Relaxed structures: F-43m InP(110) on C2/m HgCdO2(11-1)

4 cells of InP(110) on 4 of HgCdO2(11-1), with [1-1-2] along [1-10]; the film is strained by −1.2% and −4.9% in the plane and +2.9% along its normal. The learned potential PET-MAD placed the film on the substrate, for up to three pairs of terminations. DFT then relaxed up to 6 Å on each side of the interface, with the rest of the substrate held and the rest of the film rigid, and the same atoms of each slab alone.

The interface (32 Cd, 32 Hg, 44 In, 64 O and 44 P atoms), relaxed in r2SCAN+rVV10:
216
Lattice="-6.944 0 0 -2.7824 -13.2698 0 0 0 57.6" pbc="T T F"
O -7.884 -8.02 6.551
O -4.412 -8.02 6.551
O -4.756 -1.385 6.551
O -1.284 -1.385 6.551
Hg -7.687 -12.729 6.923
Hg -4.215 -12.729 6.923
Hg -8.032 -6.094 6.923
Hg -4.56 -6.094 6.923
Cd -6.134 -9.318 7.05
Cd -2.662 -9.318 7.05
Cd -6.479 -2.683 7.05
Cd -3.007 -2.683 7.05
O -7.848 -10.799 7.357
O -4.376 -10.799 7.357
O -4.721 -4.164 7.357
O -1.249 -4.164 7.357
O -6.126 -9.127 9.323
O -2.654 -9.127 9.323
O -6.471 -2.492 9.323
O -2.999 -2.492 9.323
Cd -7.865 -10.557 9.719
Cd -4.393 -10.557 9.719
Cd -4.738 -3.922 9.719
Cd -1.266 -3.922 9.719
Hg -6.301 -7.227 9.793
Hg -2.829 -7.227 9.793
Hg -6.645 -0.592 9.793
Hg -3.173 -0.592 9.793
O -6.13 -11.963 10.261
O -2.658 -11.963 10.261
O -6.475 -5.328 10.261
O -3.003 -5.328 10.261
O -7.863 -10.204 11.995
O -4.391 -10.204 11.995
O -4.736 -3.569 11.995
O -1.264 -3.569 11.995
Cd -6.125 -11.619 12.558
Cd -2.654 -11.619 12.558
Hg -8.034 -8.302 12.558
Hg -4.562 -8.302 12.558
Cd -6.47 -4.984 12.558
Cd -2.998 -4.984 12.558
Hg -4.907 -1.667 12.558
Hg -1.435 -1.667 12.558
O -7.86 -13.034 13.122
O -4.388 -13.034 13.122
O -8.205 -6.399 13.122
O -4.732 -6.399 13.122
O -6.119 -11.198 14.827
O -2.647 -11.198 14.827
O -6.463 -4.563 14.827
O -2.992 -4.563 14.827
Cd -7.853 -12.613 15.391
Cd -4.381 -12.613 15.391
Hg -6.289 -9.295 15.391
Hg -2.817 -9.295 15.391
Cd -4.726 -5.978 15.391
Cd -1.254 -5.978 15.391
Hg -6.634 -2.66 15.391
Hg -3.162 -2.66 15.391
O -6.46 -7.393 15.954
O -2.988 -7.393 15.954
O -6.804 -0.758 15.954
O -3.333 -0.758 15.954
O -7.846 -12.191 17.66
O -4.374 -12.191 17.66
O -4.719 -5.557 17.66
O -1.247 -5.557 17.66
Hg -8.017 -10.289 18.223
Hg -4.545 -10.289 18.223
Cd -6.453 -6.971 18.223
Cd -2.981 -6.971 18.223
Hg -4.889 -3.654 18.223
Hg -1.417 -3.654 18.223
Cd -6.798 -0.337 18.223
Cd -3.326 -0.337 18.223
O -8.187 -8.386 18.787
O -4.715 -8.386 18.787
O -5.06 -1.751 18.787
O -1.588 -1.751 18.787
O -9.573 -13.185 20.492
O -6.101 -13.185 20.492
O -6.446 -6.55 20.492
O -2.974 -6.55 20.492
Hg -6.272 -11.283 21.056
Hg -2.8 -11.283 21.056
Cd -8.18 -7.965 21.056
Cd -4.708 -7.965 21.056
Hg -6.617 -4.648 21.056
Hg -3.145 -4.648 21.056
Cd -5.053 -1.33 21.056
Cd -1.581 -1.33 21.056
O -6.442 -9.38 21.619
O -2.97 -9.38 21.619
O -6.787 -2.745 21.619
O -3.315 -2.745 21.619
O -8.101 -7.632 23.304
O -5.125 -0.851 23.314
O -1.645 -0.906 23.316
O -4.664 -7.592 23.353
Cd -6.342 -8.991 23.837
Cd -2.893 -9.035 23.835
Hg -1.417 -5.722 23.812
Cd -6.848 -2.33 23.845
Hg -4.913 -5.68 23.897
Cd -3.419 -2.308 23.89
Hg -7.914 -12.266 23.987
Hg -4.555 -12.326 23.971
O -1.665 -3.813 24.305
O -5.16 -3.789 24.443
O -7.971 -10.361 24.586
O -4.66 -10.428 24.582
O -2.854 -8.59 26.017
O -3.47 -1.988 26.094
O -6.932 -1.929 26.07
Hg -6.736 -6.589 26.283
Cd -1.764 -3.389 26.477
Hg -3.243 -6.691 26.588
Cd -5.184 -3.239 26.711
Hg -6.708 -0.029 26.714
Cd -4.34 -10.059 26.784
Cd -7.983 -9.7 26.76
O -6.155 -8.735 27.336
O -3.553 -4.801 27.341
O -9.197 -11.417 27.521
O -7.079 -4.406 27.88
Hg -2.654 -0.936 27.904
O -5.262 -11.62 28.033
P -3.211 -7.862 29.23
P -5.305 -1.214 29.194
P -7.771 -4.221 29.331
P -5.934 -11.092 29.388
In -5.643 -8.571 29.412
In -3.125 -5.319 29.438
In -8.311 -11.956 29.46
In -0.803 -1.707 29.687
In -6.688 -5.198 31.445
In -2.323 -8.5 31.5
P -6.859 -7.714 31.467
P -4.307 -4.391 31.484
In -4.368 -1.86 31.471
In -4.813 -11.832 31.572
P -2.417 -11.03 31.551
P -2.001 -1.056 31.764
In -5.771 -8.486 33.648
P -7.818 -4.452 33.626
In -8.22 -11.856 33.67
P -5.855 -10.998 33.71
P -3.373 -7.716 33.674
In -3.283 -5.198 33.677
P -5.427 -1.102 33.661
In -0.836 -1.949 33.774
In -4.709 -11.841 35.821
P -2.328 -11.035 35.821
In -2.278 -8.523 35.821
P -6.841 -7.717 35.821
In -6.79 -5.205 35.821
P -4.409 -4.4 35.821
In -4.359 -1.888 35.821
P -1.978 -1.082 35.821
In -8.181 -11.841 37.961
P -5.8 -11.035 37.961
In -5.75 -8.523 37.961
P -3.369 -7.717 37.961
In -3.318 -5.205 37.961
P -0.937 -4.4 37.961
In -0.887 -1.888 37.961
P -5.45 -1.082 37.961
In -4.709 -11.841 40.102
P -2.328 -11.035 40.101
In -2.278 -8.523 40.102
P -6.841 -7.717 40.101
In -6.79 -5.205 40.102
P -4.409 -4.4 40.101
In -4.359 -1.888 40.102
P -1.978 -1.082 40.101
In -8.181 -11.841 42.242
P -5.8 -11.035 42.242
In -5.75 -8.523 42.242
P -3.369 -7.717 42.242
In -3.318 -5.205 42.242
P -0.937 -4.4 42.242
In -0.887 -1.888 42.242
P -5.45 -1.082 42.242
In -4.709 -11.841 44.382
P -2.328 -11.035 44.382
In -2.278 -8.523 44.382
P -6.841 -7.717 44.382
In -6.79 -5.205 44.382
P -4.409 -4.4 44.382
In -4.359 -1.888 44.382
P -1.978 -1.082 44.382
In -8.163 -11.852 46.488
P -5.776 -11.052 46.543
In -5.731 -8.534 46.488
P -3.345 -7.734 46.543
In -3.3 -5.217 46.488
P -7.857 -4.417 46.543
In -0.868 -1.899 46.488
P -5.425 -1.099 46.543
P -2.322 -11.038 48.627
P -6.834 -7.721 48.627
P -4.403 -4.404 48.627
P -1.971 -1.086 48.627
In -4.704 -11.841 48.738
In -2.273 -8.524 48.738
In -6.785 -5.206 48.738
In -4.354 -1.889 48.738
In -7.843 -12.092 50.386
In -5.411 -8.774 50.386
In -2.98 -5.457 50.386
In -0.548 -2.14 50.386
P -5.625 -11.166 51.048
P -3.193 -7.849 51.048
P -7.705 -4.532 51.048
P -5.274 -1.214 51.048

The strained slab of F-43m InP(110) alone (44 In and 44 P atoms), relaxed in r2SCAN+rVV10:
88
Lattice="-6.944 0 0 -2.7824 -13.2698 0 0 0 35.84" pbc="T T F"
P -5.628 -11.176 6.958
P -3.197 -7.858 6.958
P -7.709 -4.541 6.958
P -5.277 -1.224 6.958
In -7.85 -12.097 7.622
In -5.419 -8.78 7.622
In -2.987 -5.462 7.622
In -0.555 -2.144 7.622
In -4.72 -11.845 9.263
In -2.288 -8.528 9.263
In -6.8 -5.21 9.263
In -4.368 -1.893 9.263
P -2.33 -11.047 9.395
P -6.843 -7.73 9.395
P -4.411 -4.412 9.395
P -1.979 -1.095 9.395
In -8.166 -11.864 11.53
P -5.778 -11.065 11.469
In -5.735 -8.546 11.53
P -3.346 -7.747 11.469
In -3.303 -5.229 11.53
P -7.859 -4.43 11.469
In -0.871 -1.911 11.53
P -5.427 -1.113 11.469
In -4.714 -11.85 13.64
P -2.333 -11.045 13.64
In -2.283 -8.533 13.64
P -6.846 -7.727 13.64
In -6.795 -5.215 13.64
P -4.414 -4.41 13.64
In -4.364 -1.898 13.64
P -1.983 -1.092 13.64
In -8.186 -11.85 15.78
P -5.805 -11.045 15.78
In -5.755 -8.533 15.78
P -3.374 -7.727 15.78
In -3.323 -5.215 15.78
P -0.942 -4.41 15.78
In -0.892 -1.898 15.78
P -5.455 -1.092 15.78
In -4.714 -11.85 17.92
P -2.333 -11.045 17.92
In -2.283 -8.533 17.92
P -6.846 -7.727 17.92
In -6.795 -5.215 17.92
P -4.414 -4.41 17.92
In -4.364 -1.898 17.92
P -1.983 -1.092 17.92
In -8.186 -11.85 20.061
P -5.805 -11.045 20.06
In -5.755 -8.533 20.061
P -3.374 -7.727 20.06
In -3.323 -5.215 20.061
P -0.942 -4.41 20.06
In -0.892 -1.898 20.061
P -5.455 -1.092 20.06
In -4.714 -11.85 22.201
P -2.333 -11.045 22.201
In -2.283 -8.533 22.201
P -6.846 -7.727 22.201
In -6.795 -5.215 22.201
P -4.414 -4.41 22.201
In -4.364 -1.898 22.201
P -1.983 -1.092 22.201
In -8.168 -11.861 24.307
In -5.736 -8.544 24.307
In -3.305 -5.226 24.307
In -0.873 -1.909 24.307
P -5.781 -11.062 24.362
P -3.349 -7.744 24.362
P -7.862 -4.427 24.362
P -5.43 -1.109 24.362
P -2.327 -11.048 26.445
P -6.839 -7.731 26.445
P -4.408 -4.413 26.445
P -1.976 -1.096 26.445
In -4.709 -11.851 26.556
In -2.278 -8.533 26.556
In -6.79 -5.216 26.556
In -4.358 -1.898 26.556
In -7.848 -12.102 28.205
In -5.417 -8.784 28.205
In -2.985 -5.467 28.205
In -0.553 -2.149 28.205
P -5.63 -11.176 28.867
P -3.198 -7.859 28.867
P -7.71 -4.541 28.867
P -5.279 -1.224 28.867
